Relaxed structures from a DFT study of these cases:
- H2 adsorbed on Cu2O(100) with 5.6 bridging OH per nm² (a model of copper's native oxide), carrying the product of Ru(tmm)(CO)3 → Ru(tmm)(CO)2* + CO
- the reaction Ru(tmm)(CO)2* + H2 → Ru(tmm)(CO)2(H2) (which leaves the surface) on Cu2O(100) with 5.6 bridging OH per nm² (a model of copper's native oxide), carrying the product of Ru(tmm)(CO)3 → Ru(tmm)(CO)2* + CO
- the reaction Ru(tmm)(CO)2* + H2 → RuH(CO)2(tmm·H)* on Cu2O(100) with 5.6 bridging OH per nm² (a model of copper's native oxide), carrying the product of Ru(tmm)(CO)3 → Ru(tmm)(CO)2* + CO
- the reaction Ru(tmm)(CO)2* + H2 → Ru(tmm)(CO)(H2)* + CO on Cu2O(100) with 5.6 bridging OH per nm² (a model of copper's native oxide), carrying the product of Ru(tmm)(CO)3 → Ru(tmm)(CO)2* + CO

They can include metastable forms and reference structures, such as a clean host or a free molecule. Learned potentials proposed many of the starting structures, and made any amorphous part.

A slab (C6Cu64H22O42Ru), relaxed in r2SCAN+rVV10 with the first 56 atoms held:
135
Lattice="11.9648 0 0 0 11.9648 0 0 0 30" pbc="T T F"
H 2.984 0.804 6.008
H 8.967 0.816 6.012
H 5.975 3.802 6.002
H 11.955 3.81 6.005
H 2.991 6.791 6.003
H 8.97 6.787 6
H 5.982 9.79 6.003
H 11.963 9.783 6.015
O 5.976 2.989 6.521
O 11.957 2.994 6.521
O 2.989 5.976 6.522
O 8.971 5.975 6.521
O 5.98 8.975 6.521
O 11.962 8.967 6.53
O 2.984 11.954 6.526
O 8.966 11.963 6.525
Cu 1.565 0.014 7.71
Cu 4.402 0.014 7.711
Cu 7.549 0.019 7.712
Cu 10.384 0.017 7.71
Cu 1.411 3.013 7.706
Cu 4.558 3.011 7.706
Cu 7.394 3.013 7.707
Cu 10.54 3.014 7.707
Cu 1.57 6.001 7.707
Cu 4.406 5.999 7.709
Cu 7.552 5.999 7.706
Cu 10.388 6.001 7.708
Cu 1.416 8.988 7.714
Cu 4.563 8.997 7.707
Cu 7.397 8.995 7.708
Cu 10.542 8.988 7.713
O 5.975 0.001 8.656
O 2.984 2.989 8.651
O 8.967 2.991 8.653
O 5.98 5.982 8.652
O 11.962 5.983 8.652
O 2.992 8.972 8.655
O 8.968 8.971 8.656
O 11.957 11.963 8.655
Cu 2.983 1.487 9.713
Cu 5.978 1.505 9.71
Cu 8.969 1.488 9.714
Cu 11.959 1.503 9.708
Cu 2.985 4.491 9.708
Cu 5.98 4.481 9.716
Cu 8.97 4.493 9.71
Cu 11.96 4.482 9.714
Cu 2.989 7.469 9.715
Cu 5.978 7.486 9.708
Cu 8.969 7.469 9.718
Cu 11.961 7.485 9.71
Cu 2.986 10.476 9.71
Cu 5.977 10.463 9.717
Cu 8.969 10.476 9.71
Cu 11.958 10.46 9.715
O 0.033 2.989 10.785
O 5.941 2.99 10.788
O 2.997 5.976 10.791
O 8.987 5.978 10.788
O 5.979 8.971 10.794
O 11.914 8.97 10.794
O 3 11.963 10.793
O 8.979 11.962 10.789
Cu 7.449 2.984 11.833
Cu 10.493 2.986 11.835
Cu 1.452 8.962 11.85
Cu 4.464 8.964 11.839
Cu 1.508 2.993 11.882
Cu 4.471 2.99 11.892
Cu 1.513 5.98 11.876
Cu 4.496 5.969 11.86
Cu 7.499 5.981 11.863
Cu 10.478 5.98 11.865
Cu 7.452 8.97 11.897
Cu 10.433 8.97 11.887
Cu 1.509 11.954 11.868
Cu 4.493 11.961 11.872
Cu 7.497 11.952 11.876
Cu 10.472 11.955 11.863
O 8.971 2.981 12.857
O 0.01 5.981 12.935
O 6.002 5.972 12.921
O 2.959 8.961 12.897
O 0.007 11.948 12.929
O 5.999 11.954 12.936
O 2.987 2.995 12.974
O 8.945 8.981 12.971
Cu 8.986 4.528 13.837
Cu 9.01 7.351 13.833
Cu 5.823 7.556 13.835
Cu 9.037 10.607 13.843
Cu 2.976 1.406 13.892
Cu 9.008 1.445 13.851
Cu 0.02 1.561 13.871
Cu 5.996 1.559 13.886
Cu 0.01 4.406 13.877
Cu 5.989 4.396 13.868
Cu 3.033 4.574 13.912
Cu 3.009 7.397 13.869
Cu 0.01 7.551 13.887
Cu 0.016 10.378 13.883
Cu 5.837 10.398 13.891
Cu 2.963 10.533 13.853
O 8.966 5.934 15.023
O 5.558 8.963 15.012
O 9 0.051 15.053
O 5.95 2.982 15.06
O 11.932 2.981 15.052
O 3.019 6.001 15.082
O 0.007 8.965 15.086
O 2.924 11.938 15.06
H 9.811 0.064 15.576
H 0.759 2.989 15.602
H 6.749 2.995 15.601
H 9.768 5.906 15.561
H 3.837 6.021 15.597
H 0.843 8.959 15.57
H 3.732 11.928 15.587
H 8.144 9.255 15.683
H 6.154 8.902 15.768
H 9.856 8.922 16.244
C 8.833 9.166 16.518
O 5.938 6.338 16.765
H 6.518 10.326 17.191
C 6.725 6.979 17.311
C 8.591 9.977 17.699
O 10.189 5.891 17.905
C 7.21 10.123 18
C 9.346 6.657 18.076
Ru 8.062 8.025 18.139
H 10.518 9.452 18.525
C 9.482 9.663 18.758
H 6.919 10.51 18.971
H 9.275 10.033 19.757

A slab (C5Cu64H24O41Ru), relaxed in r2SCAN+rVV10 with the first 56 atoms held:
135
Lattice="11.9648 0 0 0 11.9648 0 0 0 30" pbc="T T F"
H 2.984 0.804 6.008
H 8.967 0.816 6.012
H 5.975 3.802 6.002
H 11.955 3.81 6.005
H 2.991 6.791 6.003
H 8.97 6.787 6
H 5.982 9.79 6.003
H 11.963 9.783 6.015
O 5.976 2.989 6.521
O 11.957 2.994 6.521
O 2.989 5.976 6.522
O 8.971 5.975 6.521
O 5.98 8.975 6.521
O 11.962 8.967 6.53
O 2.984 11.954 6.526
O 8.966 11.963 6.525
Cu 1.565 0.014 7.71
Cu 4.402 0.014 7.711
Cu 7.549 0.019 7.712
Cu 10.384 0.017 7.71
Cu 1.411 3.013 7.706
Cu 4.558 3.011 7.706
Cu 7.394 3.013 7.707
Cu 10.54 3.014 7.707
Cu 1.57 6.001 7.707
Cu 4.406 5.999 7.709
Cu 7.552 5.999 7.706
Cu 10.388 6.001 7.708
Cu 1.416 8.988 7.714
Cu 4.563 8.997 7.707
Cu 7.397 8.995 7.708
Cu 10.542 8.988 7.713
O 5.975 0.001 8.656
O 2.984 2.989 8.651
O 8.967 2.991 8.653
O 5.98 5.982 8.652
O 11.962 5.983 8.652
O 2.992 8.972 8.655
O 8.968 8.971 8.656
O 11.957 11.963 8.655
Cu 2.983 1.487 9.713
Cu 5.978 1.505 9.71
Cu 8.969 1.488 9.714
Cu 11.959 1.503 9.708
Cu 2.985 4.491 9.708
Cu 5.98 4.481 9.716
Cu 8.97 4.493 9.71
Cu 11.96 4.482 9.714
Cu 2.989 7.469 9.715
Cu 5.978 7.486 9.708
Cu 8.969 7.469 9.718
Cu 11.961 7.485 9.71
Cu 2.986 10.476 9.71
Cu 5.977 10.463 9.717
Cu 8.969 10.476 9.71
Cu 11.958 10.46 9.715
O 0.006 2.99 10.79
O 5.978 2.991 10.793
O 2.997 5.977 10.791
O 8.953 5.979 10.791
O 0.007 8.97 10.79
O 5.993 8.971 10.791
O 2.982 11.962 10.792
O 8.957 11.961 10.786
Cu 1.491 0.026 11.866
Cu 4.475 0.002 11.866
Cu 10.45 0.018 11.856
Cu 1.493 2.987 11.873
Cu 4.493 2.985 11.877
Cu 7.469 2.995 11.869
Cu 10.478 2.995 11.865
Cu 1.502 5.951 11.859
Cu 4.487 5.976 11.87
Cu 7.475 5.98 11.881
Cu 10.451 5.953 11.853
Cu 7.485 8.949 11.87
Cu 1.506 8.974 11.85
Cu 4.5 8.971 11.862
Cu 10.5 8.956 11.889
Cu 7.471 11.957 11.866
O 5.975 0.007 12.929
O 11.948 0.056 12.918
O 2.994 2.982 12.941
O 8.976 3.007 12.923
O 11.956 5.93 12.907
O 5.98 5.978 12.946
O 8.989 8.929 12.929
O 2.999 8.976 12.925
Cu 0.039 7.526 13.806
Cu 0.072 10.415 13.798
Cu 8.984 10.526 13.833
Cu 2.983 1.412 13.892
Cu 9.002 1.438 13.872
Cu 0 1.615 13.891
Cu 5.994 1.575 13.882
Cu 0.003 4.389 13.904
Cu 5.986 4.405 13.891
Cu 3.001 4.557 13.884
Cu 9.021 4.557 13.901
Cu 3.02 7.397 13.863
Cu 9.052 7.38 13.908
Cu 5.953 7.551 13.891
Cu 5.951 10.4 13.877
Cu 3.016 10.555 13.868
O 0.277 8.972 14.979
O 5.867 8.98 15.044
O 8.929 11.955 14.998
O 5.953 2.987 15.073
O 11.933 2.999 15.119
O 2.95 5.986 15.055
O 8.997 5.966 15.092
O 2.944 11.956 15.078
H 1.211 8.938 15.237
H 3.745 -0.001 15.618
H 0.778 2.994 15.644
H 6.757 2.988 15.608
H 3.738 5.992 15.613
H 6.636 8.997 15.635
H 9.699 11.872 15.579
H 9.782 5.959 15.652
H 0.38 11.831 16.23
O 8.274 9.185 16.688
C 9.438 9.217 16.678
Ru 11.263 9.318 16.984
C 11.636 11.5 16.989
H 11.522 7.603 17.091
H 2.025 10.235 17.13
H 10.793 0.197 17.164
H 11.154 7.87 17.861
C 1.293 9.929 17.873
C 0.187 10.783 18.122
H 1.647 9.277 18.662
C 11.113 10.218 18.946
H 10.211 10.797 19.103
H 11.399 9.575 19.77

A slab (C5Cu64H24O41Ru), relaxed in r2SCAN+rVV10 with the first 56 atoms held:
135
Lattice="11.9648 0 0 0 11.9648 0 0 0 30" pbc="T T F"
H 2.984 0.804 6.008
H 8.967 0.816 6.012
H 5.975 3.802 6.002
H 11.955 3.81 6.005
H 2.991 6.791 6.003
H 8.97 6.787 6
H -0.001 9.783 6.015
H 5.982 9.79 6.003
O 5.976 2.989 6.521
O 11.957 2.994 6.521
O 2.989 5.976 6.522
O 8.971 5.975 6.521
O 5.98 8.975 6.521
O 11.962 8.967 6.53
O 2.984 11.954 6.526
O 8.966 11.963 6.525
Cu 1.565 0.014 7.71
Cu 4.402 0.014 7.711
Cu 7.549 0.019 7.712
Cu 10.384 0.017 7.71
Cu 1.411 3.013 7.706
Cu 4.558 3.011 7.706
Cu 7.394 3.013 7.707
Cu 10.54 3.014 7.707
Cu 1.57 6.001 7.706
Cu 4.406 5.999 7.708
Cu 7.552 5.999 7.706
Cu 10.388 6.001 7.708
Cu 1.416 8.988 7.714
Cu 4.563 8.997 7.706
Cu 7.397 8.995 7.708
Cu 10.542 8.988 7.713
O 5.975 0.001 8.656
O 2.984 2.988 8.651
O 8.967 2.99 8.653
O 5.98 5.982 8.652
O 11.962 5.983 8.652
O 2.992 8.972 8.655
O 8.968 8.971 8.656
O 11.957 11.963 8.655
Cu 2.983 1.487 9.714
Cu 5.978 1.505 9.71
Cu 8.969 1.488 9.714
Cu 11.958 1.503 9.708
Cu 2.985 4.491 9.708
Cu 5.98 4.481 9.716
Cu 8.97 4.493 9.71
Cu 11.96 4.482 9.714
Cu 2.989 7.469 9.715
Cu 5.978 7.486 9.708
Cu 8.969 7.469 9.718
Cu 11.961 7.485 9.71
Cu 2.986 10.476 9.71
Cu 5.977 10.464 9.717
Cu 8.969 10.476 9.71
Cu 11.958 10.46 9.715
O 0.004 2.99 10.79
O 5.979 2.99 10.793
O 2.996 5.977 10.791
O 8.956 5.978 10.791
O 0.008 8.97 10.79
O 5.992 8.971 10.79
O 2.984 11.961 10.793
O 8.957 11.961 10.786
Cu 1.491 0.026 11.865
Cu 4.476 0.001 11.867
Cu 10.45 0.017 11.855
Cu 1.492 2.985 11.872
Cu 4.493 2.985 11.875
Cu 7.47 2.995 11.87
Cu 10.478 2.995 11.866
Cu 1.502 5.952 11.861
Cu 4.487 5.975 11.869
Cu 7.476 5.979 11.879
Cu 10.452 5.953 11.854
Cu 1.507 8.972 11.851
Cu 4.5 8.972 11.863
Cu 7.484 8.95 11.867
Cu 10.5 8.957 11.887
Cu 7.471 11.958 11.866
O 5.976 0.006 12.93
O 11.948 0.054 12.916
O 2.993 2.982 12.938
O 8.977 3.007 12.926
O 11.956 5.932 12.91
O 5.981 5.978 12.944
O 8.989 8.929 12.926
O 2.999 8.974 12.926
Cu 0.044 7.528 13.81
Cu 0.078 10.413 13.798
Cu 8.974 10.523 13.834
Cu 2.988 1.412 13.89
Cu 9.002 1.438 13.874
Cu 5.991 1.575 13.882
Cu 11.958 1.613 13.888
Cu 0.007 4.392 13.906
Cu 5.992 4.406 13.89
Cu 3 4.556 13.881
Cu 9.006 4.559 13.902
Cu 3.024 7.395 13.864
Cu 9.031 7.377 13.903
Cu 5.96 7.55 13.89
Cu 5.959 10.399 13.877
Cu 3.015 10.555 13.868
O 0.281 8.973 14.984
O 5.875 8.979 15.044
O 8.92 11.954 14.998
O 5.951 2.987 15.073
O 11.93 2.998 15.116
O 2.958 5.984 15.055
O 8.975 5.968 15.093
O 2.946 11.956 15.076
H 1.214 8.939 15.246
H 0.773 2.987 15.644
H 6.753 2.984 15.611
H 3.751 5.985 15.606
H 6.642 8.995 15.636
H 9.688 11.867 15.58
H 3.746 11.963 15.616
H 9.761 5.966 15.653
H 0.383 11.835 16.217
O 8.271 9.195 16.703
C 9.436 9.227 16.689
Ru 11.263 9.329 16.987
C 11.64 11.51 16.978
H 11.508 7.612 17.091
H 2.029 10.246 17.123
H 10.8 0.212 17.152
H 11.172 7.885 17.874
C 1.297 9.943 17.867
C 0.192 10.799 18.115
H 1.651 9.295 18.659
C 11.12 10.242 18.944
H 10.219 10.823 19.101
H 11.406 9.602 19.771

A slab (C5Cu64H24O41Ru), relaxed in r2SCAN+rVV10 with the first 56 atoms held:
135
Lattice="11.9648 0 0 0 11.9648 0 0 0 30" pbc="T T F"
H 2.984 0.804 6.008
H 8.967 0.816 6.012
H 5.975 3.802 6.002
H 11.955 3.81 6.005
H 2.991 6.791 6.003
H 8.97 6.787 6
H 5.982 9.79 6.003
H 11.963 9.783 6.015
O 5.976 2.989 6.521
O 11.957 2.994 6.521
O 2.989 5.976 6.522
O 8.971 5.975 6.521
O 5.98 8.975 6.521
O 11.962 8.967 6.53
O 2.984 11.954 6.526
O 8.966 11.963 6.525
Cu 1.565 0.014 7.71
Cu 4.402 0.014 7.711
Cu 7.549 0.019 7.712
Cu 10.384 0.017 7.71
Cu 1.411 3.013 7.706
Cu 4.558 3.011 7.706
Cu 7.394 3.013 7.707
Cu 10.54 3.014 7.707
Cu 1.57 6.001 7.707
Cu 4.406 5.999 7.709
Cu 7.552 5.999 7.706
Cu 10.388 6.001 7.708
Cu 1.416 8.988 7.714
Cu 4.563 8.997 7.707
Cu 7.397 8.995 7.708
Cu 10.542 8.988 7.713
O 5.975 0.001 8.656
O 2.984 2.989 8.651
O 8.967 2.991 8.653
O 5.98 5.982 8.652
O 11.962 5.983 8.652
O 2.992 8.972 8.655
O 8.968 8.971 8.656
O 11.957 11.963 8.655
Cu 2.983 1.487 9.713
Cu 5.978 1.505 9.71
Cu 8.969 1.488 9.714
Cu 11.959 1.503 9.708
Cu 2.985 4.491 9.708
Cu 5.98 4.481 9.716
Cu 8.97 4.493 9.71
Cu 11.96 4.482 9.714
Cu 2.989 7.469 9.715
Cu 5.978 7.486 9.708
Cu 8.969 7.469 9.718
Cu 11.961 7.485 9.71
Cu 2.986 10.476 9.71
Cu 5.977 10.463 9.717
Cu 8.969 10.476 9.71
Cu 11.958 10.46 9.715
O 0.003 2.99 10.79
O 5.978 2.991 10.793
O 2.995 5.977 10.791
O 8.955 5.979 10.791
O 0.006 8.97 10.79
O 5.993 8.971 10.791
O 2.984 11.962 10.792
O 8.957 11.961 10.786
Cu 1.506 8.973 11.85
Cu 1.492 0.03 11.864
Cu 4.477 0.001 11.866
Cu 10.45 0.02 11.854
Cu 1.492 2.986 11.872
Cu 4.492 2.986 11.875
Cu 7.469 2.993 11.87
Cu 10.477 2.995 11.866
Cu 1.501 5.951 11.862
Cu 4.486 5.974 11.868
Cu 7.476 5.979 11.879
Cu 10.45 5.952 11.856
Cu 4.5 8.972 11.861
Cu 7.485 8.951 11.868
Cu 10.498 8.957 11.887
Cu 7.471 11.959 11.866
O 5.976 0.008 12.931
O 11.949 0.06 12.915
O 2.992 2.981 12.938
O 8.975 3.006 12.925
O 11.955 5.929 12.911
O 5.981 5.976 12.943
O 8.989 8.931 12.928
O 2.999 8.977 12.924
Cu 0.048 7.525 13.809
Cu 0.076 10.42 13.797
Cu 8.982 10.523 13.839
Cu 2.985 1.412 13.891
Cu 9.004 1.439 13.875
Cu 5.987 1.575 13.884
Cu 11.958 1.617 13.893
Cu 0.004 4.393 13.913
Cu 5.988 4.404 13.89
Cu 3 4.556 13.881
Cu 9 4.558 13.902
Cu 3.024 7.397 13.862
Cu 9.025 7.379 13.905
Cu 5.955 7.549 13.888
Cu 5.953 10.4 13.876
Cu 3.014 10.556 13.867
O 0.282 8.976 14.975
O 5.865 8.978 15.041
O 8.927 11.955 15.001
O 5.945 2.987 15.075
O 11.928 2.999 15.122
O 2.96 5.985 15.053
O 8.961 5.967 15.091
O 2.94 11.956 15.077
H 1.214 8.945 15.24
H 6.745 2.985 15.614
H 3.755 5.986 15.602
H 6.63 8.995 15.636
H 9.694 11.871 15.584
H 3.738 11.963 15.62
H 0.772 2.989 15.651
H 9.742 5.965 15.658
H 0.369 11.818 16.241
O 8.256 9.182 16.7
C 9.421 9.207 16.679
H 11.488 7.581 17.047
Ru 11.249 9.3 16.976
C 11.626 11.482 16.998
H 2.014 10.213 17.126
H 10.784 0.179 17.18
H 11.163 7.84 17.838
C 1.282 9.901 17.866
C 0.178 10.755 18.125
H 1.636 9.243 18.65
C 11.104 10.187 18.945
H 10.204 10.766 19.11
H 11.39 9.534 19.762

A slab (C5Cu64H24O41Ru), relaxed in r2SCAN+rVV10 with the first 56 atoms held:
135
Lattice="11.9648 0 0 0 11.9648 0 0 0 30" pbc="T T F"
H 2.984 0.804 6.008
H 8.967 0.816 6.012
H 5.975 3.802 6.002
H 11.955 3.81 6.005
H 2.991 6.791 6.003
H 8.97 6.787 6
H -0.001 9.783 6.015
H 5.982 9.79 6.003
O 5.976 2.989 6.521
O 11.957 2.994 6.521
O 2.989 5.976 6.522
O 8.971 5.975 6.521
O 5.98 8.975 6.521
O 11.962 8.967 6.53
O 2.984 11.954 6.526
O 8.966 11.963 6.525
Cu 1.565 0.014 7.71
Cu 4.402 0.014 7.711
Cu 7.549 0.019 7.712
Cu 10.384 0.017 7.71
Cu 1.411 3.013 7.706
Cu 4.558 3.011 7.706
Cu 7.394 3.013 7.707
Cu 10.54 3.014 7.707
Cu 1.57 6.001 7.706
Cu 4.406 5.999 7.708
Cu 7.552 5.999 7.706
Cu 10.388 6.001 7.708
Cu 1.416 8.988 7.714
Cu 4.563 8.997 7.706
Cu 7.397 8.995 7.708
Cu 10.542 8.988 7.713
O 5.975 0.001 8.656
O 2.984 2.988 8.651
O 8.967 2.99 8.653
O 5.98 5.982 8.652
O 11.962 5.983 8.652
O 2.992 8.972 8.655
O 8.968 8.971 8.656
O 11.957 11.963 8.655
Cu 2.983 1.487 9.714
Cu 5.978 1.505 9.71
Cu 8.969 1.488 9.714
Cu 11.958 1.503 9.708
Cu 2.985 4.491 9.708
Cu 5.98 4.481 9.716
Cu 8.97 4.493 9.71
Cu 11.96 4.482 9.714
Cu 2.989 7.469 9.715
Cu 5.978 7.486 9.708
Cu 8.969 7.469 9.718
Cu 11.961 7.485 9.71
Cu 2.986 10.476 9.71
Cu 5.977 10.464 9.717
Cu 8.969 10.476 9.71
Cu 11.958 10.46 9.715
O 0.004 2.99 10.79
O 5.979 2.99 10.793
O 2.995 5.977 10.791
O 8.956 5.978 10.791
O 0.006 8.97 10.79
O 5.992 8.971 10.791
O 2.985 11.961 10.793
O 8.954 11.961 10.786
Cu 1.506 8.972 11.849
Cu 1.492 0.03 11.863
Cu 4.477 0 11.868
Cu 10.447 0.021 11.854
Cu 1.492 2.985 11.872
Cu 4.493 2.984 11.875
Cu 7.47 2.993 11.87
Cu 10.478 2.994 11.866
Cu 1.501 5.948 11.861
Cu 10.452 5.949 11.855
Cu 4.487 5.974 11.868
Cu 7.476 5.978 11.878
Cu 4.499 8.972 11.862
Cu 7.484 8.95 11.869
Cu 10.496 8.957 11.885
Cu 7.469 11.958 11.868
O 5.976 0.006 12.933
O 11.947 0.062 12.912
O 2.993 2.979 12.938
O 8.976 3.003 12.926
O 11.956 5.923 12.91
O 5.981 5.976 12.942
O 8.988 8.931 12.928
O 2.997 8.975 12.924
Cu 0.043 7.522 13.803
Cu 0.073 10.422 13.793
Cu 8.977 10.522 13.84
Cu 2.984 1.41 13.892
Cu 9 1.435 13.877
Cu 5.989 1.574 13.885
Cu 11.959 1.614 13.896
Cu 0.008 4.386 13.912
Cu 5.99 4.404 13.89
Cu 2.999 4.554 13.881
Cu 9.004 4.555 13.902
Cu 3.02 7.395 13.862
Cu 9.032 7.378 13.904
Cu 5.954 7.548 13.888
Cu 5.953 10.397 13.879
Cu 3.011 10.554 13.868
O 0.274 8.975 14.967
O 5.864 8.976 15.043
O 8.92 11.952 15.004
O 5.948 2.988 15.074
O 11.931 2.995 15.126
O 2.954 5.983 15.053
O 8.972 5.966 15.089
O 2.937 11.954 15.078
H 1.205 8.944 15.235
H 6.748 2.985 15.613
H 3.746 5.985 15.605
H 6.629 8.99 15.638
H 9.687 11.87 15.588
H 3.735 11.96 15.622
H 0.776 2.985 15.652
H 9.754 5.964 15.654
H 0.332 11.806 16.265
O 8.255 9.157 16.703
C 9.42 9.175 16.683
H 11.507 7.55 17.031
Ru 11.248 9.268 16.976
C 11.599 11.451 17.023
H 2.003 10.21 17.121
H 10.748 0.133 17.218
H 11.169 7.796 17.82
C 1.279 9.88 17.861
C 0.167 10.718 18.137
H 1.647 9.218 18.635
C 11.106 10.127 18.958
H 10.2 10.694 19.136
H 11.405 9.468 19.764

A slab (C6Cu64H24O42Ru), relaxed in r2SCAN+rVV10 with the first 56 atoms held:
137
Lattice="11.9648 0 0 0 11.9648 0 0 0 30" pbc="T T F"
H 2.984 0.804 6.008
H 8.967 0.816 6.012
H 5.975 3.802 6.002
H 11.955 3.81 6.005
H 2.991 6.791 6.003
H 8.97 6.787 6
H 5.982 9.79 6.003
H 11.963 9.783 6.015
O 5.976 2.989 6.521
O 11.957 2.994 6.521
O 2.989 5.976 6.522
O 8.971 5.975 6.521
O 5.98 8.975 6.521
O 11.962 8.967 6.53
O 2.984 11.954 6.526
O 8.966 11.963 6.525
Cu 1.565 0.014 7.71
Cu 4.402 0.014 7.711
Cu 7.549 0.019 7.712
Cu 10.384 0.017 7.71
Cu 1.411 3.013 7.706
Cu 4.558 3.011 7.706
Cu 7.394 3.013 7.707
Cu 10.54 3.014 7.707
Cu 1.57 6.001 7.707
Cu 4.406 5.999 7.709
Cu 7.552 5.999 7.706
Cu 10.388 6.001 7.708
Cu 1.416 8.988 7.714
Cu 4.563 8.997 7.707
Cu 7.397 8.995 7.708
Cu 10.542 8.988 7.713
O 5.975 0.001 8.656
O 2.984 2.989 8.651
O 8.967 2.991 8.653
O 5.98 5.982 8.652
O 11.962 5.983 8.652
O 2.992 8.972 8.655
O 8.968 8.971 8.656
O 11.957 11.963 8.655
Cu 2.983 1.487 9.713
Cu 5.978 1.505 9.71
Cu 8.969 1.488 9.714
Cu 11.959 1.503 9.708
Cu 2.985 4.491 9.708
Cu 5.98 4.481 9.716
Cu 8.97 4.493 9.71
Cu 11.96 4.482 9.714
Cu 2.989 7.469 9.715
Cu 5.978 7.486 9.708
Cu 8.969 7.469 9.718
Cu 11.961 7.485 9.71
Cu 2.986 10.476 9.71
Cu 5.977 10.463 9.717
Cu 8.969 10.476 9.71
Cu 11.958 10.46 9.715
O 0.007 2.99 10.79
O 5.964 2.99 10.792
O 2.996 5.977 10.79
O 8.955 5.979 10.791
O 6.005 8.971 10.793
O 11.952 8.97 10.79
O 3.003 11.962 10.791
O 8.954 11.96 10.786
Cu 10.452 0.034 11.845
Cu 1.497 8.977 11.834
Cu 1.506 0.043 11.854
Cu 4.491 0.002 11.872
Cu 1.491 2.988 11.879
Cu 4.484 2.985 11.883
Cu 7.457 2.993 11.864
Cu 10.474 2.997 11.858
Cu 1.5 5.941 11.858
Cu 10.449 5.942 11.857
Cu 4.486 5.975 11.868
Cu 7.475 5.978 11.878
Cu 7.487 8.947 11.887
Cu 4.502 8.974 11.852
Cu 10.481 8.952 11.893
Cu 7.477 11.956 11.876
O 5.986 0.006 12.944
O 11.958 0.094 12.894
O 8.967 3 12.911
O 11.956 5.909 12.908
O 5.98 5.979 12.942
O 2.992 8.983 12.904
O 2.988 2.979 12.952
O 8.986 8.922 12.957
Cu 3.007 7.407 13.85
Cu 0.027 7.519 13.78
Cu 0.061 10.452 13.767
Cu 2.971 1.408 13.902
Cu 9.018 1.439 13.87
Cu 5.989 1.575 13.893
Cu 11.947 1.626 13.907
Cu 5.984 4.407 13.891
Cu 11.942 4.382 13.923
Cu 8.979 4.545 13.899
Cu 2.985 4.559 13.886
Cu 9.045 7.365 13.93
Cu 5.922 7.55 13.887
Cu 5.923 10.396 13.882
Cu 9.029 10.523 13.855
Cu 3.001 10.556 13.859
O 0.252 8.992 14.923
O 2.927 5.999 15.043
O 5.803 8.974 15.045
O 8.987 11.962 15.009
O 5.938 2.991 15.077
O 11.864 2.997 15.14
O 8.938 5.943 15.097
O 2.917 11.946 15.081
H 1.182 8.957 15.196
H 6.733 2.995 15.623
H 3.706 6.003 15.612
H 9.77 11.908 15.575
H 3.714 11.95 15.626
H 0.675 3.006 15.713
H 9.683 5.889 15.709
H 6.556 8.989 15.654
H 0.379 11.834 16.41
C 9.351 9.232 16.648
O 8.193 9.223 16.725
Ru 11.202 9.219 16.921
H 1.966 10.09 17.126
C 11.63 11.451 17.136
C 11.204 7.374 17.245
H 10.781 0.125 17.359
O 11.166 6.241 17.462
C 1.231 9.739 17.846
C 0.143 10.598 18.174
H 1.577 9.022 18.58
C 11.066 9.96 18.943
H 8.325 7.47 19.082
H 10.165 10.523 19.157
H 8.803 6.997 19.396
H 11.351 9.239 19.699
